Relaxed crystal structures

ErHfZnSi2 (P4/nmm), relaxed in r2SCAN:
{"group": "P4/nmm", "origin": 2, "cell": {"a": 3.88, "c": 12.569}, "sites": [["Er", "2c", 0.25, 0.25, 0.191], ["Hf", "2c", 0.25, 0.25, 0.6125], ["Zn", "2a", 0.75, 0.25, 0], ["Si", "2c", 0.25, 0.25, 0.404], ["Si", "2c", 0.25, 0.25, 0.8647]]}

ErHfZnSi2 (P4/mbm), relaxed in r2SCAN:
{"group": "P4/mbm", "cell": {"a": 6.651, "c": 8.087}, "sites": [["Hf", "4g", 0.1795, 0.6795, 0], ["Er", "4h", 0.1761, 0.6761, 0.5], ["Zn", "4e", 0, 0, 0.2288], ["Si", "8k", 0.3758, 0.8758, 0.2366]]}

ErHfZnSi2 (C2/m), relaxed in r2SCAN:
{"group": "C2/m", "cell": {"a": 10.16, "b": 3.982, "c": 10.482, "beta": 121.95}, "sites": [["Er", "4i", 0.0469, 0, 0.3436], ["Hf", "4i", 0.1959, 0, 0.0895], ["Zn", "4i", 0.2599, 0, 0.6945], ["Si", "4i", 0.3698, 0, 0.408], ["Si", "4i", 0.479, 0, 0.1059]]}

ErHfCoSi2 (C2/m), no spin, relaxed in r2SCAN:
{"group": "C2/m", "cell": {"a": 9.929, "b": 3.993, "c": 9.585, "beta": 119.3}, "sites": [["Er", "4i", -0.0055, 0, 0.3234], ["Hf", "4i", 0.1818, 0, 0.0978], ["Co", "4i", 0.2771, 0, 0.6256], ["Si", "4i", 0.3466, 0, 0.4263], ["Si", "4i", 0.4857, 0, 0.1206]]}

ErHfZnSi2 (Cmcm), relaxed in r2SCAN:
{"group": "Cmcm", "cell": {"a": 3.869, "b": 24.218, "c": 3.842}, "sites": [["Er", "4c", 0, 0.4282, 0.25], ["Hf", "4c", 0, 0.7095, 0.25], ["Zn", "4c", 0, 0.1223, 0.25], ["Si", "4c", 0, 0.8209, 0.25], ["Si", "4c", 0, 0.0261, 0.25]]}

ErHfZnSi2 (Pmmn), relaxed in r2SCAN:
{"group": "Pmmn", "origin": 2, "cell": {"a": 3.908, "b": 5.478, "c": 8.3}, "sites": [["Zn", "2a", 0.25, 0.25, 0.7604], ["Si", "4e", 0.25, 0.4644, 0.2359], ["Hf", "2b", 0.25, 0.75, 0.9602], ["Er", "2b", 0.25, 0.75, 0.5453]]}

ErHfZnSi2 (Pmm2), relaxed in r2SCAN:
{"group": "Pmm2", "cell": {"a": 3.835, "b": 3.909, "c": 23.999}, "sites": [["Hf", "1a", 0, 0, 0], ["Si", "1d", 0.5, 0.5, 0.0248], ["Si", "1b", 0, 0.5, 0.0839], ["Er", "1c", 0.5, 0, 0.1285], ["Zn", "1b", 0, 0.5, 0.1807], ["Si", "1a", 0, 0, 0.2307], ["Er", "1d", 0.5, 0.5, 0.2792], ["Zn", "1a", 0, 0, 0.3287], ["Si", "1b", 0, 0.5, 0.3797], ["Er", "1c", 0.5, 0, 0.4282], ["Zn", "1b", 0, 0.5, 0.4776], ["Si", "1a", 0, 0, 0.5287], ["Er", "1d", 0.5, 0.5, 0.5787], ["Zn", "1a", 0, 0, 0.6263], ["Si", "1b", 0, 0.5, 0.6847], ["Hf", "1c", 0.5, 0, 0.7136], ["Hf", "1b", 0, 0.5, 0.7989], ["Si", "1c", 0.5, 0, 0.8238], ["Si", "1a", 0, 0, 0.8887], ["Hf", "1d", 0.5, 0.5, 0.9134]]}

ErHfZnSi2 (Pmmn), relaxed in r2SCAN:
{"group": "Pmmn", "origin": 2, "cell": {"a": 7.621, "b": 3.916, "c": 24.031}, "sites": [["Er", "4f", -0.0005, 0.25, 0.9252], ["Er", "4f", -0.0013, 0.25, 0.2264], ["Hf", "4f", 0.004, 0.25, 0.6427], ["Hf", "2a", 0.25, 0.25, 0.4427], ["Hf", "2b", 0.25, 0.75, 0.5577], ["Zn", "2a", 0.25, 0.25, 0.1239], ["Zn", "2b", 0.25, 0.75, 0.2719], ["Zn", "2b", 0.25, 0.75, 0.9745], ["Zn", "2a", 0.25, 0.25, 0.8258], ["Si", "2a", 0.25, 0.25, 0.0256], ["Si", "2b", 0.25, 0.75, 0.1748], ["Si", "2a", 0.25, 0.25, 0.3291], ["Si", "2b", 0.25, 0.75, 0.8767], ["Si", "2a", 0.25, 0.25, 0.7282], ["Si", "2b", 0.25, 0.75, 0.6703], ["Si", "4f", 0, 0.25, 0.5316]]}

ErHfZnSi2 (C2/m), relaxed in r2SCAN:
{"group": "C2/m", "cell": {"a": 48.16, "b": 3.936, "c": 7.6, "beta": 94.55}, "sites": [["Er", "4i", 0.1372, 0, 0.4431], ["Er", "4i", 0.1371, 0, 0.9438], ["Er", "4i", 0.2872, 0, 0.0192], ["Er", "4i", 0.2873, 0, 0.5183], ["Hf", "4i", 0.0714, 0, 0.1606], ["Hf", "4i", 0.0722, 0, 0.6607], ["Hf", "4i", 0.4715, 0, 0.1111], ["Hf", "4i", 0.4716, 0, 0.6105], ["Zn", "4i", 0.1881, 0, 0.2187], ["Zn", "4i", 0.2372, 0, 0.7434], ["Zn", "4i", 0.3373, 0, 0.2936], ["Zn", "4i", 0.3854, 0, 0.8178], ["Si", "4i", 0.0163, 0, 0.1331], ["Si", "4i", 0.0165, 0, 0.6333], ["Si", "4i", 0.1881, 0, 0.7188], ["Si", "4i", 0.2372, 0, 0.2434], ["Si", "4i", 0.3369, 0, 0.7938], ["Si", "4i", 0.386, 0, 0.3182], ["Si", "4i", 0.4153, 0, 0.0808], ["Si", "4i", 0.4153, 0, 0.585]]}
